Relaxed structures from a DFT study of these cases:
- solid Ti(C6H6NO)2(OiPr)2 (C6H6NO has SMILES [O-]Cc1ccccn1); molecular crystal, 4 formula units per primitive cell
- gaseous Ti(C6H6NO)2(OiPr)2 (C6H6NO has SMILES [O-]Cc1ccccn1); 4 formula units per primitive cell

They can include metastable forms, forms that only their symmetry keeps from distorting, and reference structures, such as a clean host or a free molecule. Many lattices were held, and may come from another functional.

The crystal (TiC18H26N2O4), relaxed in rev-vdW-DF2 with the lattice free:
{"group": "P2_1/c", "cell": {"a": 11.146, "b": 14.363, "c": 15.966, "beta": 130.49}, "sites": [["C", "4e", 0.0194, 0.7411, 0.8206], ["C", "4e", 0.0764, 0.5393, 0.2843], ["C", "4e", 0.112, 0.0468, 0.835], ["C", "4e", 0.1792, 0.1553, 0.5108], ["C", "4e", 0.1934, 0.723, 0.91], ["C", "4e", 0.2097, 0.0532, 0.5459], ["C", "4e", 0.2277, 0.561, 0.5804], ["C", "4e", 0.2555, 0.0885, 0.8784], ["C", "4e", 0.2628, 0.2219, 0.609], ["C", "4e", 0.2642, 0.7008, 0.0185], ["C", "4e", 0.2741, 0.5959, 0.6885], ["C", "4e", 0.2988, 0.5147, 0.7604], ["C", "4e", 0.3136, 0.5443, 0.3188], ["C", "4e", 0.3576, 0.043, 0.87], ["C", "4e", 0.4112, 0.6018, 0.3034], ["C", "4e", 0.4271, 0.6895, 0.0948], ["C", "4e", 0.4348, 0.7184, 0.9506], ["C", "4e", 0.4856, 0.1972, 0.4397], ["H", "4e", 0.0142, 0.1997, 0.1531], ["H", "4e", 0.0287, 0.0817, 0.839], ["H", "4e", 0.0347, 0.0753, 0.2535], ["H", "4e", 0.0472, 0.18, 0.6856], ["H", "4e", 0.1159, 0.5219, 0.533], ["H", "4e", 0.1479, 0.0072, 0.4735], ["H", "4e", 0.1668, 0.037, 0.59], ["H", "4e", 0.1926, 0.6938, 0.0427], ["H", "4e", 0.1932, 0.0302, 0.2134], ["H", "4e", 0.2123, 0.6197, 0.5299], ["H", "4e", 0.2215, 0.1692, 0.4652], ["H", "4e", 0.2275, 0.2068, 0.6581], ["H", "4e", 0.2303, 0.2055, 0.0798], ["H", "4e", 0.2838, 0.1575, 0.9158], ["H", "4e", 0.3183, 0.514, 0.5958], ["H", "4e", 0.3214, 0.5399, 0.8347], ["H", "4e", 0.337, 0.0375, 0.6003], ["H", "4e", 0.3577, 0.1875, 0.3826], ["H", "4e", 0.3861, 0.6359, 0.734], ["H", "4e", 0.3922, 0.2149, 0.6632], ["H", "4e", 0.4, 0.0281, 0.2866], ["H", "4e", 0.4384, 0.5587, 0.2597], ["H", "4e", 0.4696, 0.0745, 0.9019], ["H", "4e", 0.4728, 0.1173, 0.1142], ["H", "4e", 0.4846, 0.6757, 0.1807], ["H", "4e", 0.4954, 0.7255, 0.9179], ["N", "4e", 0.1759, 0.5842, 0.2774], ["N", "4e", 0.2776, 0.7322, 0.8774], ["O", "4e", 0.0152, 0.1734, 0.4385], ["O", "4e", 0.0178, 0.241, 0.28], ["O", "4e", 0.1559, 0.6562, 0.6656], ["O", "4e", 0.3322, 0.6831, 0.2448], ["Ti", "4e", 0.1336, 0.7248, 0.1997]]}

A free molecule (18 C, 26 H, 2 N, 4 O and 1 Ti atoms), relaxed in rev-vdW-DF2:
51
pbc="F F F"
H -4.177 2.197 3.189
H 4.132 1.382 3.668
H -3.382 -0.145 3.669
H 3.345 3.111 2.014
H -3.19 3.43 1.239
H 3.158 -0.928 3.555
H -1.621 -1.145 2.155
H 1.605 2.431 0.31
H -2.023 2.599 -1.271
H -0.836 3.404 -0.222
H 2.022 -2.518 1.426
H 0.82 -2.125 2.674
H 3.845 0.174 -0.75
H 4.523 0.715 -2.312
H 4.017 -0.987 -2.095
H 2.442 -0.8 -4.136
H 2.928 0.907 -4.375
H 1.203 0.485 -4.156
H -2.395 -2.948 -3.046
H -2.888 -4.123 -1.788
H -1.163 -3.693 -1.991
H -4.503 -2.33 -0.782
H -3.838 -0.736 -0.326
H -3.989 -1.176 -2.049
H 2.13 1.451 -2.066
H -2.117 -2.536 -0.013
O -0.242 1.578 -1.013
O 0.244 -1.733 0.718
O 1.428 -0.443 -1.693
O -1.408 -1.143 -1.346
C -3.416 1.727 2.561
C 3.381 1.132 2.916
C -2.977 0.427 2.833
C 2.946 2.096 2.001
C -2.871 2.414 1.482
C 2.843 -0.149 2.857
C -2.007 -0.132 2.012
C 1.986 1.737 1.063
C -1.898 1.784 0.701
C 1.881 -0.435 1.883
N -1.481 0.537 0.97
N 1.468 0.497 1.011
C -1.235 2.403 -0.507
C 1.227 -1.784 1.694
C 3.774 0.058 -1.843
C 2.228 0.241 -3.845
C -2.19 -3.303 -2.024
C -3.755 -1.565 -1.045
C 2.367 0.398 -2.332
C -2.345 -2.153 -1.031
Ti 0.004 -0.285 -0.545

A free molecule (18 C, 26 H, 2 N, 4 O and 1 Ti atoms), relaxed in rev-vdW-DF2:
51
pbc="F F F"
H -4.4 2.716 2.391
H 2.017 4.532 -2.803
H -2.136 2.867 3.484
H 0.14 3.201 -3.828
H -4.664 1.275 0.354
H 3.013 3.743 -0.639
H -0.228 1.551 2.471
H -0.651 1.123 -2.623
H -3.29 -1.088 -0.611
H -3.08 0.306 -1.693
H 3.273 1.139 0.608
H 2.242 2.241 1.548
H 2.589 0.052 -2.934
H 2.634 -1.173 -4.234
H 3.474 -1.477 -2.683
H 2.144 -3.673 -2.372
H 1.283 -3.389 -3.917
H 0.359 -3.612 -2.401
H 0.368 -3.963 2.806
H 0.841 -3.069 4.284
H 1.768 -2.855 2.768
H -1.569 -2.064 4.417
H -2.214 -1.191 2.999
H -2.014 -2.963 2.935
H 0.423 -1.214 -3.033
H 0.276 -0.911 3.154
O -1.335 -0.682 -1.155
O 1.44 0.363 1.173
O 1.267 -1.455 -1.175
O -0.199 -1.793 1.359
C -3.549 2.166 1.986
C 1.643 3.629 -2.315
C -2.293 2.254 2.595
C 0.6 2.894 -2.888
C -3.698 1.369 0.856
C 2.197 3.196 -1.115
C -1.236 1.54 2.046
C 0.152 1.753 -2.233
C -2.587 0.679 0.363
C 1.694 2.037 -0.517
N -1.385 0.771 0.953
N 0.691 1.338 -1.073
C -2.609 -0.235 -0.84
C 2.212 1.442 0.772
C 2.579 -1.029 -3.143
C 1.273 -3.181 -2.835
C 0.762 -3.007 3.186
C -1.573 -2.028 3.316
C 1.32 -1.678 -2.569
C -0.156 -1.861 2.77
Ti 0.192 -0.585 0.033
